Relaxed structures from a DFT study of these cases:
- bis(ethylcyclopentadienyl)ruthenium adsorbed on a full inhibitor layer of trimethoxy(propyl)silane (bound by Si(nPr)(OMe)3 → SiC5H13O2* + CH3O*; 1.7 per nm²) on bare TiN(100)
- the reaction Ru(EtCp)2 → C14H17Ru* + H* (by C-H scission, on the surface's metal atoms; Ru(EtCp)2 = bis(ethylcyclopentadienyl)ruthenium) at a full inhibitor layer of trimethoxy(propyl)silane (bound by Si(nPr)(OMe)3 → SiC5H13O2* + CH3O*; 1.7 per nm²) on bare TiN(100)
- the reaction [CH3O]* + Ru(EtCp)2 → EtCp* + [CH3O]Ru(EtCp) (Ru(EtCp)2 = bis(ethylcyclopentadienyl)ruthenium) at a full inhibitor layer of trimethoxy(propyl)silane (bound by Si(nPr)(OMe)3 → SiC5H13O2* + CH3O*; 1.7 per nm²) on bare TiN(100)
- bis(ethylcyclopentadienyl)ruthenium adsorbed on a full inhibitor layer of trimethoxy(propyl)silane (bound by Si(nPr)(OMe)3 → SiC5H13O2* + CH3O*; 1.7 per nm²), less one molecule per cell, on bare TiN(100)
- the reaction Ru(EtCp)2 → C14H17Ru* + H* (by C-H scission, on the surface's metal atoms; Ru(EtCp)2 = bis(ethylcyclopentadienyl)ruthenium) at a full inhibitor layer of trimethoxy(propyl)silane (bound by Si(nPr)(OMe)3 → SiC5H13O2* + CH3O*; 1.7 per nm²), less one molecule per cell, on bare TiN(100)
- the reaction [CH3O]* + Ru(EtCp)2 → EtCp* + [CH3O]Ru(EtCp) (Ru(EtCp)2 = bis(ethylcyclopentadienyl)ruthenium) at a full inhibitor layer of trimethoxy(propyl)silane (bound by Si(nPr)(OMe)3 → SiC5H13O2* + CH3O*; 1.7 per nm²), less one molecule per cell, on bare TiN(100)

They can include metastable forms and reference structures, such as a clean host or a free molecule. Learned potentials proposed many of the starting structures, and made any amorphous part.

A slab (C32H66N80O9RuSi3Ti80), relaxed in r2SCAN+rVV10 with the first 80 atoms held:
271
Lattice="13.3585 0 0 0 13.3585 0 0 0 30" pbc="T T F"
N 0 0 6
N 6.679 0 6
Ti 4.676 0.668 6
Ti 11.355 0.668 6
N 2.672 1.336 6
N 9.351 1.336 6
Ti 0.668 2.004 6
Ti 7.347 2.004 6
N 5.343 2.672 6
N 12.023 2.672 6
Ti 3.34 3.34 6
Ti 10.019 3.34 6
N 1.336 4.008 6
N 8.015 4.008 6
Ti 6.011 4.676 6
Ti 12.691 4.676 6
N 4.008 5.343 6
N 10.687 5.343 6
Ti 2.004 6.011 6
Ti 8.683 6.011 6
N 0 6.679 6
N 6.679 6.679 6
Ti 4.676 7.347 6
Ti 11.355 7.347 6
N 2.672 8.015 6
N 9.351 8.015 6
Ti 0.668 8.683 6
Ti 7.347 8.683 6
N 5.343 9.351 6
N 12.023 9.351 6
Ti 3.34 10.019 6
Ti 10.019 10.019 6
N 1.336 10.687 6
N 8.015 10.687 6
Ti 6.011 11.355 6
Ti 12.691 11.355 6
N 4.008 12.023 6
N 10.687 12.023 6
Ti 2.004 12.691 6
Ti 8.683 12.691 6
Ti 0 0 8.112
Ti 6.679 0 8.112
N 4.676 0.668 8.112
N 11.355 0.668 8.112
Ti 2.672 1.336 8.112
Ti 9.351 1.336 8.112
N 0.668 2.004 8.112
N 7.347 2.004 8.112
Ti 5.343 2.672 8.112
Ti 12.023 2.672 8.112
N 3.34 3.34 8.112
N 10.019 3.34 8.112
Ti 1.336 4.008 8.112
Ti 8.015 4.008 8.112
N 6.011 4.676 8.112
N 12.691 4.676 8.112
Ti 4.008 5.343 8.112
Ti 10.687 5.343 8.112
N 2.004 6.011 8.112
N 8.683 6.011 8.112
Ti 0 6.679 8.112
Ti 6.679 6.679 8.112
N 4.676 7.347 8.112
N 11.355 7.347 8.112
Ti 2.672 8.015 8.112
Ti 9.351 8.015 8.112
N 0.668 8.683 8.112
N 7.347 8.683 8.112
Ti 5.343 9.351 8.112
Ti 12.023 9.351 8.112
N 3.34 10.019 8.112
N 10.019 10.019 8.112
Ti 1.336 10.687 8.112
Ti 8.015 10.687 8.112
N 6.011 11.355 8.112
N 12.691 11.355 8.112
Ti 4.008 12.023 8.112
Ti 10.687 12.023 8.112
N 2.004 12.691 8.112
N 8.683 12.691 8.112
Ti 3.345 10.002 10.141
N 6.683 0.001 10.239
Ti 11.345 0.643 10.202
Ti 4.658 0.693 10.231
N 9.347 1.335 10.229
Ti 0.698 1.994 10.199
Ti 7.339 1.995 10.199
N 5.344 2.673 10.244
N 12.037 2.664 10.234
Ti 3.347 3.33 10.22
Ti 10.018 3.332 10.226
N 1.337 4.01 10.231
N 8 4.001 10.234
Ti 5.972 4.669 10.212
Ti 12.69 4.695 10.215
N 10.689 5.348 10.229
Ti 2.025 6.028 10.239
Ti 8.689 6.004 10.22
N 0.008 6.675 10.227
N 6.671 6.677 10.229
Ti 4.654 7.354 10.224
Ti 11.365 7.353 10.202
N 9.352 8.021 10.239
Ti 0.663 8.669 10.249
Ti 7.327 8.692 10.227
N 12.024 9.346 10.249
N 5.333 9.355 10.248
Ti 10.044 10.037 10.208
N 1.341 10.688 10.245
N 8.021 10.687 10.229
Ti 12.671 11.342 10.23
Ti 6.006 11.364 10.238
N 4.004 12.017 10.237
Ti 2.019 12.71 10.203
Ti 8.708 12.689 10.211
N 0.001 13.355 10.229
N 2.67 1.341 10.263
N 4.003 5.344 10.264
N 2.67 8.026 10.254
N 10.691 12.022 10.261
Ti 9.456 1.316 12.217
Ti 12.045 2.682 12.208
Ti 1.353 4.004 12.214
Ti 8.038 4.096 12.21
Ti 10.656 5.243 12.208
Ti 6.661 6.661 12.212
Ti 9.24 8.027 12.217
Ti 1.279 10.713 12.224
Ti 8.043 10.702 12.211
Ti 4.013 12.107 12.212
Ti 13.343 13.353 12.212
N 0.652 2.006 12.344
Ti 5.208 2.714 12.282
N 3.319 3.34 12.345
N 6.025 4.672 12.319
Ti 0.089 6.635 12.265
N 4.678 7.369 12.325
Ti 2.628 7.92 12.31
Ti 5.484 9.345 12.303
Ti 12.048 9.462 12.292
N 10.011 10.004 12.325
N 1.997 12.69 12.318
N 8.691 12.697 12.327
Ti 6.675 13.236 12.265
N 4.673 0.665 12.354
N 11.369 0.681 12.358
N 10.023 3.327 12.401
N 12.684 4.657 12.365
N 2.002 5.996 12.405
N 8.677 6.008 12.399
N 0.658 8.692 12.36
N 7.358 8.682 12.412
N 6.016 11.352 12.389
N 12.71 11.368 12.394
Ti 2.623 1.309 12.51
Ti 4.012 5.377 12.48
Ti 10.68 12.014 12.512
N 11.296 7.312 12.642
N 7.394 2.022 12.658
N 3.307 10.115 12.804
Si 7.078 1.852 14.312
Si 11.616 7.373 14.304
O 2.584 1.32 14.414
O 4.19 5.424 14.4
Si 3.509 9.763 14.441
O 10.581 11.943 14.414
O 6.798 0.209 14.5
O 5.632 2.616 14.541
O 13.145 6.718 14.5
H 9.767 0.969 14.574
H 5.719 6.794 14.636
O 2.696 8.322 14.59
O 11.777 9.003 14.564
O 5.147 9.453 14.565
H 1.933 12.489 14.815
H 8.563 7.253 14.897
H 9.455 10.293 14.927
H 0.971 11.023 14.913
H 8.582 11.852 14.936
H 4.799 0.019 15.034
H 6.145 5.103 14.998
H 0.697 1.825 15.106
H 1.882 3.149 15.077
H 8.741 3.404 15.112
H 12.769 4.753 15.105
H 1.108 5.274 15.079
C 5.33 5.843 15.056
C 9.554 11.371 15.148
C 1.766 2.062 15.247
H 5.818 11.918 15.159
H 11.164 2.904 15.339
H 10.356 5.515 15.266
C 0.089 5.584 15.316
C 5.784 12.994 15.322
H 7.01 9.624 15.389
C 9.577 1.452 15.546
C 8.395 2.43 15.489
C 1.668 11.661 15.476
H 4.168 3.575 15.563
H 2.797 6.539 15.574
C 10.506 6.565 15.565
C 5.994 9.373 15.701
H 12.154 10.666 15.671
C 4.906 2.803 15.758
C 9.145 7.214 15.828
C 2.609 7.584 15.808
C 12.252 9.587 15.774
C 2.94 10.876 15.828
H 13.297 9.31 15.942
H 11.687 1.353 16.015
H 4.406 1.88 16.047
C 10.876 2.086 16.01
H 5.131 6.034 16.125
H 9.287 8.253 16.145
H 5.987 8.36 16.107
H 9.314 0.609 16.19
H 1.619 7.716 16.249
H 9.738 11.47 16.23
H 3.72 11.572 16.152
H 2.013 1.876 16.304
H 0.028 5.859 16.367
H 0.048 12.761 16.413
H 5.978 13.213 16.378
H 8.004 2.618 16.496
H 5.588 3.133 16.549
H 11.071 6.505 16.507
H 3.367 7.925 16.523
H 5.67 10.073 16.477
H 8.164 5.425 16.553
H 11.645 9.244 16.619
H 2.745 10.227 16.694
C 0.947 12.208 16.7
H 2.894 4.745 16.835
C 8.355 6.45 16.883
H 10.778 2.501 17.016
H 7.39 6.917 17.092
H 1.598 12.889 17.255
H 0.648 11.406 17.382
H 0.267 2.955 17.572
H 8.913 6.397 17.822
H 2.986 3.402 17.946
C 2.796 4.478 17.895
C 0.25 3.91 18.079
C 1.39 4.744 18.33
H 4.854 4.94 18.39
H 11.432 4.189 18.546
C 12.443 4.564 18.588
H 3.761 6.31 18.558
C 3.848 5.23 18.7
H 1.961 1.506 18.832
C 0.91 5.918 19.001
H 3.362 0.497 19.229
C 12.853 5.807 19.16
H 1.518 6.744 19.339
C 2.47 0.975 19.639
H 12.208 6.533 19.635
H 3.74 5.026 19.768
H 1.802 0.183 19.984
Ru 0.467 4.166 20.223
H 3.591 2.642 20.425
C 2.832 1.932 20.768
H 13.258 1.389 20.88
C 0.292 2.295 21.317
C 1.667 2.701 21.31
H 3.294 1.367 21.588
C 12.883 3.298 21.985
C 1.733 3.965 21.981
H 11.815 3.279 22.144
H 2.633 4.539 22.144
C 0.417 4.333 22.397
H 0.145 5.235 22.924

A slab (C32H66N80O9RuSi3Ti80), relaxed in r2SCAN+rVV10 with the first 80 atoms held:
271
Lattice="13.3585 0 0 0 13.3585 0 0 0 30" pbc="T T F"
N 0 0 6
N 6.679 0 6
Ti 4.676 0.668 6
Ti 11.355 0.668 6
N 2.672 1.336 6
N 9.351 1.336 6
Ti 0.668 2.004 6
Ti 7.347 2.004 6
N 5.343 2.672 6
N 12.023 2.672 6
Ti 3.34 3.34 6
Ti 10.019 3.34 6
N 1.336 4.008 6
N 8.015 4.008 6
Ti 6.011 4.676 6
Ti 12.691 4.676 6
N 4.008 5.343 6
N 10.687 5.343 6
Ti 2.004 6.011 6
Ti 8.683 6.011 6
N 0 6.679 6
N 6.679 6.679 6
Ti 4.676 7.347 6
Ti 11.355 7.347 6
N 2.672 8.015 6
N 9.351 8.015 6
Ti 0.668 8.683 6
Ti 7.347 8.683 6
N 5.343 9.351 6
N 12.023 9.351 6
Ti 3.34 10.019 6
Ti 10.019 10.019 6
N 1.336 10.687 6
N 8.015 10.687 6
Ti 6.011 11.355 6
Ti 12.691 11.355 6
N 4.008 12.023 6
N 10.687 12.023 6
Ti 2.004 12.691 6
Ti 8.683 12.691 6
Ti 0 0 8.112
Ti 6.679 0 8.112
N 4.676 0.668 8.112
N 11.355 0.668 8.112
Ti 2.672 1.336 8.112
Ti 9.351 1.336 8.112
N 0.668 2.004 8.112
N 7.347 2.004 8.112
Ti 5.343 2.672 8.112
Ti 12.023 2.672 8.112
N 3.34 3.34 8.112
N 10.019 3.34 8.112
Ti 1.336 4.008 8.112
Ti 8.015 4.008 8.112
N 6.011 4.676 8.112
N 12.691 4.676 8.112
Ti 4.008 5.343 8.112
Ti 10.687 5.343 8.112
N 2.004 6.011 8.112
N 8.683 6.011 8.112
Ti 0 6.679 8.112
Ti 6.679 6.679 8.112
N 4.676 7.347 8.112
N 11.355 7.347 8.112
Ti 2.672 8.015 8.112
Ti 9.351 8.015 8.112
N 0.668 8.683 8.112
N 7.347 8.683 8.112
Ti 5.343 9.351 8.112
Ti 12.023 9.351 8.112
N 3.34 10.019 8.112
N 10.019 10.019 8.112
Ti 1.336 10.687 8.112
Ti 8.015 10.687 8.112
N 6.011 11.355 8.112
N 12.691 11.355 8.112
Ti 4.008 12.023 8.112
Ti 10.687 12.023 8.112
N 2.004 12.691 8.112
N 8.683 12.691 8.112
Ti 3.345 10.002 10.14
N 6.683 0.001 10.239
Ti 11.344 0.643 10.202
Ti 4.658 0.693 10.231
N 9.347 1.335 10.228
Ti 0.698 1.994 10.199
Ti 7.339 1.995 10.2
N 5.344 2.673 10.244
N 12.037 2.664 10.234
Ti 3.347 3.33 10.221
Ti 10.018 3.332 10.227
N 1.337 4.01 10.231
N 8 4.001 10.234
Ti 5.972 4.669 10.212
Ti 12.69 4.695 10.215
N 10.689 5.348 10.228
Ti 2.025 6.028 10.239
Ti 8.689 6.003 10.22
N 0.008 6.675 10.227
N 6.671 6.677 10.229
Ti 4.654 7.353 10.224
Ti 11.366 7.353 10.204
N 9.352 8.021 10.239
Ti 0.663 8.669 10.249
Ti 7.327 8.692 10.227
N 12.024 9.347 10.248
N 5.333 9.355 10.248
Ti 10.044 10.038 10.207
N 1.341 10.689 10.245
N 8.02 10.688 10.229
Ti 12.671 11.342 10.229
Ti 6.006 11.364 10.238
N 4.005 12.017 10.237
Ti 2.019 12.711 10.203
Ti 8.708 12.689 10.211
N 0.001 13.355 10.229
N 2.67 1.341 10.263
N 4.003 5.344 10.264
N 2.671 8.026 10.254
N 10.691 12.022 10.26
Ti 9.456 1.316 12.217
Ti 12.045 2.683 12.208
Ti 1.353 4.004 12.214
Ti 8.038 4.096 12.21
Ti 10.656 5.243 12.208
Ti 6.661 6.662 12.212
Ti 9.24 8.027 12.216
Ti 1.28 10.713 12.224
Ti 8.043 10.702 12.211
Ti 4.013 12.107 12.212
Ti 13.343 13.353 12.212
N 0.652 2.007 12.344
Ti 5.208 2.714 12.283
N 3.319 3.34 12.345
N 6.025 4.672 12.32
Ti 0.089 6.635 12.265
N 4.678 7.369 12.325
Ti 2.628 7.92 12.31
Ti 5.484 9.344 12.302
Ti 12.048 9.463 12.29
N 10.01 10.004 12.324
N 1.997 12.691 12.318
N 8.691 12.697 12.327
Ti 6.674 13.236 12.266
N 4.673 0.665 12.354
N 11.37 0.681 12.358
N 10.023 3.327 12.401
N 12.684 4.658 12.365
N 2.002 5.996 12.405
N 8.677 6.008 12.399
N 0.658 8.693 12.36
N 7.358 8.682 12.412
N 6.016 11.352 12.39
N 12.709 11.368 12.394
Ti 2.624 1.309 12.51
Ti 4.012 5.377 12.48
Ti 10.68 12.014 12.513
N 11.296 7.312 12.64
N 7.394 2.022 12.659
N 3.306 10.116 12.804
Si 7.08 1.85 14.313
Si 11.615 7.374 14.302
O 2.583 1.321 14.414
O 4.191 5.424 14.4
Si 3.51 9.763 14.441
O 10.581 11.942 14.414
O 6.797 0.207 14.499
O 5.635 2.617 14.543
O 13.145 6.72 14.499
H 9.781 0.985 14.563
H 5.72 6.795 14.634
O 2.695 8.323 14.591
O 11.776 9.003 14.564
O 5.147 9.451 14.564
H 1.937 12.488 14.804
H 8.56 7.247 14.899
H 9.461 10.288 14.93
H 0.975 11.023 14.905
H 8.58 11.843 14.927
H 4.797 0.019 15.032
H 6.146 5.104 14.997
H 0.697 1.826 15.106
H 1.879 3.152 15.069
H 8.738 3.402 15.131
H 12.776 4.753 15.1
H 1.112 5.282 15.08
C 5.331 5.845 15.055
C 9.553 11.367 15.145
C 1.765 2.066 15.245
H 5.816 11.919 15.164
H 10.356 5.514 15.26
C 0.092 5.586 15.314
C 5.782 12.995 15.323
H 11.161 2.913 15.381
H 7.004 9.69 15.388
C 9.581 1.447 15.542
C 8.395 2.422 15.495
C 1.671 11.663 15.468
H 4.177 3.582 15.569
H 2.804 6.54 15.576
C 10.506 6.563 15.561
C 6.002 9.384 15.695
H 12.146 10.663 15.678
C 4.909 2.803 15.761
C 9.145 7.211 15.828
C 2.617 7.586 15.81
C 12.262 9.584 15.77
C 2.941 10.878 15.826
H 13.315 9.324 15.915
H 11.689 1.347 16.018
H 4.401 1.882 16.044
C 10.875 2.076 16.028
H 5.133 6.037 16.124
H 9.286 8.251 16.142
H 6.044 8.363 16.077
H 9.316 0.59 16.167
H 9.73 11.472 16.229
H 3.72 11.575 16.151
H 2.014 1.886 16.303
H 1.629 7.717 16.257
H 0.025 5.86 16.366
H 0.046 12.762 16.397
H 5.975 13.218 16.378
H 8.003 2.595 16.504
H 11.071 6.501 16.503
H 3.378 7.928 16.52
H 5.648 10.05 16.489
H 5.592 3.124 16.553
H 8.173 5.421 16.565
H 11.678 9.223 16.624
H 2.742 10.232 16.694
C 0.947 12.216 16.687
H 2.872 4.733 16.833
C 8.361 6.448 16.89
H 10.771 2.464 17.046
H 7.394 6.911 17.099
H 1.597 12.903 17.235
H 0.652 11.417 17.376
H 0.243 2.962 17.57
H 8.922 6.402 17.827
C 2.776 4.477 17.895
H 2.967 3.402 17.957
C 0.229 3.913 18.082
C 1.37 4.746 18.33
H 4.832 4.946 18.386
H 11.411 4.205 18.533
H 3.74 6.317 18.535
C 12.424 4.573 18.585
C 3.827 5.24 18.692
H 1.928 1.504 18.85
C 0.893 5.924 18.994
H 3.346 0.514 19.235
C 12.836 5.817 19.15
H 1.5 6.755 19.316
H 12.191 6.551 19.609
C 2.454 0.985 19.654
H 3.718 5.049 19.762
H 1.8 0.188 20.014
Ru 0.448 4.179 20.228
H 3.57 2.666 20.415
C 2.82 1.954 20.771
H 13.25 1.397 20.906
C 0.282 2.309 21.33
C 1.655 2.72 21.316
H 3.293 1.4 21.591
C 12.874 3.308 22.001
C 1.719 3.983 21.987
H 11.81 3.278 22.178
H 2.62 4.553 22.16
C 0.405 4.345 22.409
H 0.135 5.237 22.952

A slab (C32H66N80O9RuSi3Ti80), relaxed in r2SCAN+rVV10 with the first 80 atoms held:
271
Lattice="13.3585 0 0 0 13.3585 0 0 0 30" pbc="T T F"
N 0 0 6
N 6.679 0 6
Ti 4.676 0.668 6
Ti 11.355 0.668 6
N 2.672 1.336 6
N 9.351 1.336 6
Ti 0.668 2.004 6
Ti 7.347 2.004 6
N 5.343 2.672 6
N 12.023 2.672 6
Ti 3.34 3.34 6
Ti 10.019 3.34 6
N 1.336 4.008 6
N 8.015 4.008 6
Ti 6.011 4.676 6
Ti 12.691 4.676 6
N 4.008 5.343 6
N 10.687 5.343 6
Ti 2.004 6.011 6
Ti 8.683 6.011 6
N 0 6.679 6
N 6.679 6.679 6
Ti 4.676 7.347 6
Ti 11.355 7.347 6
N 2.672 8.015 6
N 9.351 8.015 6
Ti 0.668 8.683 6
Ti 7.347 8.683 6
N 5.343 9.351 6
N 12.023 9.351 6
Ti 3.34 10.019 6
Ti 10.019 10.019 6
N 1.336 10.687 6
N 8.015 10.687 6
Ti 6.011 11.355 6
Ti 12.691 11.355 6
N 4.008 12.023 6
N 10.687 12.023 6
Ti 2.004 12.691 6
Ti 8.683 12.691 6
Ti 0 0 8.112
Ti 6.679 0 8.112
N 4.676 0.668 8.112
N 11.355 0.668 8.112
Ti 2.672 1.336 8.112
Ti 9.351 1.336 8.112
N 0.668 2.004 8.112
N 7.347 2.004 8.112
Ti 5.343 2.672 8.112
Ti 12.023 2.672 8.112
N 3.34 3.34 8.112
N 10.019 3.34 8.112
Ti 1.336 4.008 8.112
Ti 8.015 4.008 8.112
N 6.011 4.676 8.112
N 12.691 4.676 8.112
Ti 4.008 5.343 8.112
Ti 10.687 5.343 8.112
N 2.004 6.011 8.112
N 8.683 6.011 8.112
Ti 0 6.679 8.112
Ti 6.679 6.679 8.112
N 4.676 7.347 8.112
N 11.355 7.347 8.112
Ti 2.672 8.015 8.112
Ti 9.351 8.015 8.112
N 0.668 8.683 8.112
N 7.347 8.683 8.112
Ti 5.343 9.351 8.112
Ti 12.023 9.351 8.112
N 3.34 10.019 8.112
N 10.019 10.019 8.112
Ti 1.336 10.687 8.112
Ti 8.015 10.687 8.112
N 6.011 11.355 8.112
N 12.691 11.355 8.112
Ti 4.008 12.023 8.112
Ti 10.687 12.023 8.112
N 2.004 12.691 8.112
N 8.683 12.691 8.112
Ti 3.347 10.002 10.105
N 0.01 0.003 10.231
Ti 11.357 0.645 10.201
Ti 4.661 0.682 10.222
N 9.348 1.335 10.224
Ti 0.7 2.022 10.205
Ti 7.337 1.996 10.195
N 5.333 2.671 10.249
N 12.038 2.665 10.236
Ti 3.314 3.343 10.245
Ti 10.028 3.337 10.229
N 8.003 4.003 10.223
Ti 5.968 4.667 10.197
Ti 12.728 4.686 10.225
N 10.696 5.351 10.225
Ti 8.682 6.01 10.207
N 6.665 6.677 10.219
Ti 4.646 7.357 10.23
Ti 11.367 7.356 10.208
N 9.346 8.023 10.223
Ti 7.316 8.693 10.215
N 12.033 9.346 10.223
N 5.326 9.351 10.244
Ti 10.042 10.035 10.194
N 8.014 10.688 10.219
Ti 12.687 11.341 10.233
Ti 5.992 11.356 10.237
N 4.004 12.011 10.236
N 10.692 12.023 10.249
Ti 2.022 12.7 10.217
Ti 8.697 12.689 10.192
N 6.678 13.355 10.243
N 2.67 1.339 10.273
N 1.335 4.012 10.282
N 4 5.345 10.281
Ti 2.013 6.011 10.274
N 0.009 6.682 10.256
N 2.674 8.022 10.276
Ti 0.684 8.669 10.252
N 1.351 10.683 10.25
Ti 9.44 1.305 12.195
Ti 11.956 2.706 12.217
Ti 8.059 4.097 12.193
Ti 10.655 5.269 12.198
Ti 6.664 6.658 12.2
Ti 9.231 8.029 12.19
Ti 8.034 10.708 12.195
Ti 4.011 12.042 12.248
Ti 13.326 13.277 12.211
N 4.698 0.65 12.322
N 11.358 0.668 12.348
Ti 5.249 2.725 12.284
N 6.04 4.664 12.272
N 12.655 4.68 12.31
Ti 0.068 6.663 12.307
N 4.685 7.371 12.327
Ti 5.473 9.347 12.318
Ti 12.058 9.488 12.252
N 9.998 10.002 12.289
Ti 1.348 10.686 12.257
N 1.998 12.672 12.319
N 8.681 12.696 12.292
Ti 6.648 13.238 12.272
N 0.642 1.963 12.43
N 3.336 3.339 12.384
N 10.012 3.337 12.403
N 8.672 6.019 12.386
Ti 2.655 7.929 12.358
N 0.676 8.696 12.386
N 7.35 8.686 12.38
N 6.02 11.342 12.393
N 12.719 11.359 12.382
Ti 2.741 1.267 12.452
Ti 1.336 4.081 12.47
Ti 4.039 5.361 12.508
N 2.013 6.019 12.466
Ti 10.651 12.017 12.468
N 7.404 2.022 12.647
N 11.285 7.359 12.594
N 3.29 10.145 13.105
H 0.666 2.117 13.466
O 2.813 1.099 14.349
Si 7.178 1.891 14.32
Si 11.488 7.614 14.26
O 10.454 11.911 14.348
O 4.447 5.365 14.383
O 11.815 9.235 14.434
O 6.884 0.263 14.531
H 6.008 6.719 14.509
O 5.36 9.364 14.525
H 4.231 12.968 14.54
O 5.743 2.677 14.564
O 12.89 6.805 14.554
H 8.475 11.417 14.646
H 0.606 13.221 14.617
C 0.725 3.875 14.706
H 11.88 4.345 14.75
H 6.449 5.001 14.728
Si 3.704 9.646 14.661
H 11.345 0.578 14.791
O 2.954 8.167 14.802
H 9.071 3.275 14.888
C 5.656 5.742 14.915
H 2.555 12.497 14.919
H 9.2 7.774 14.977
H 7.34 9.223 14.973
H 0.297 9.968 15.009
C 3.271 13.329 14.975
H 9.665 10.186 15.147
C 9.485 11.272 15.083
H 9.748 6.141 15.193
C 12.796 4.17 15.301
C 12.613 10.003 15.338
H 12.244 11.027 15.305
C 10.049 7.183 15.361
C 0.07 0.197 15.498
C 8.527 2.506 15.458
C 6.382 9.203 15.494
H 6.393 11.909 15.507
C 12.058 0.583 15.596
H 9.265 1.702 15.591
H 4.047 2.195 15.601
H 0.849 7.973 15.612
H 3.104 6.348 15.746
C 0.321 7.032 15.72
C 4.995 2.694 15.787
H 2.634 3.483 15.777
C 1.589 3.734 15.846
H 1.023 6.211 15.798
C 6.632 12.941 15.753
H 3.481 0.155 16.043
H 5.598 5.887 16.008
C 3.249 7.398 15.976
H 6.287 8.248 16.014
H 4.814 3.729 16.069
H 9.441 11.669 16.112
Ru 13.335 2.268 16.172
H 6.357 10.009 16.232
H 5.785 0.023 16.283
H 4.289 7.539 16.275
C 3.553 10.458 16.346
H 12.544 9.602 16.352
H 1.547 11.263 16.413
H 4.057 11.428 16.354
H 7.521 12.965 16.39
H 5.547 2.191 16.584
H 13.049 7.043 16.613
H 7.318 3.815 16.685
C 12.9 4.281 16.727
C 0.655 0.308 16.799
C 8.133 3.097 16.821
H 2.609 7.711 16.804
H 9.683 4.6 16.865
C 10.206 7.462 16.862
C 11.8 0.916 16.954
H 10.705 8.424 17.02
H 1.664 9.608 16.955
H 4.172 9.817 16.991
C 2.172 10.577 16.988
H 1.675 0.092 17.066
C 0.901 3.992 17.079
H 10.859 6.7 17.298
H 8.272 8.334 17.272
H 10.848 1.233 17.351
H 12.108 4.534 17.42
H 8.295 6.572 17.38
H 7.741 2.312 17.477
C 9.303 3.797 17.501
C 8.869 7.478 17.593
C 13.006 0.754 17.71
H 10.135 3.115 17.674
H 3.036 5.533 18.029
C 1.52 4.036 18.44
C 2.24 11.05 18.435
H 2.25 3.223 18.524
H 9.01 4.233 18.459
H 2.764 12.006 18.511
H 1.523 6.203 18.641
C 2.218 5.365 18.734
H 9.001 7.55 18.674
H 1.242 11.185 18.858
H 2.778 10.329 19.057
C 13.17 0.922 19.189
H 0.757 3.848 19.201
H 12.07 2.781 19.328
H 0.809 1.324 19.391
H 11.117 1.359 19.748
H 2.633 5.38 19.744
H 13.142 13.291 19.664
C 12.109 1.81 19.826
H 12.315 1.973 20.885
